Relaxed structures: I41/a SrZnF4(001) on Fm-3m MgS(100)

1 cell of SrZnF4(001) on 2 of MgS(100), with [010] along [001]; the film is strained by −4.5% and −4.5% in the plane and +4.9% along its normal. The learned potential PET-MAD placed the film on the substrate, for up to three pairs of terminations. DFT then relaxed up to 6 Å on each side of the interface, with the rest of the substrate held and the rest of the film rigid, and the same atoms of each slab alone.

The strained slab of I41/a SrZnF4(001) alone (28 F, 7 Sr and 7 Zn atoms), relaxed in r2SCAN+rVV10:
42
Lattice="3.6629 3.6629 0 -3.6629 3.6629 0 0 0 33.6" pbc="T T F"
F 0.239 4.448 6.707
F -0.364 0.405 7.002
Sr -1.893 5.026 7.682
Zn 1.695 4.808 7.834
F -1.315 2.8 8.472
F 1.728 3.346 9.141
F -0.096 5.203 9.431
F 0.554 0.957 9.794
Zn -0.287 6.751 10.615
Sr -0.239 3.086 10.721
F -2.398 2.629 11.691
F 1.922 3.285 11.828
F 0.025 1.508 12.635
F -0.574 4.568 12.635
Zn -2.106 4.867 13.721
Sr 1.558 4.868 13.718
F 1.859 2.739 14.804
F -2.406 3.334 14.807
F -0.573 1.504 15.658
F 0.028 4.571 15.662
Zn -0.273 3.036 16.744
Sr -0.274 6.701 16.748
F 1.258 2.736 17.832
F -1.807 3.34 17.83
F -0.574 0.905 18.691
F 0.025 5.171 18.691
Sr -2.105 4.868 19.774
Zn 1.557 4.867 19.777
F -1.804 2.739 20.86
F 1.257 3.334 20.863
F 0.052 0.911 21.727
F -0.594 5.162 21.723
Sr -0.277 3.036 22.818
Zn -0.275 6.7 22.789
F -2.414 2.675 23.86
F 1.862 3.368 23.868
F 0.017 1.513 24.783
F -0.569 4.534 24.807
Sr 1.56 4.862 25.831
Zn -2.112 4.863 25.89
F 1.719 2.776 26.893
F -2.329 3.285 26.882
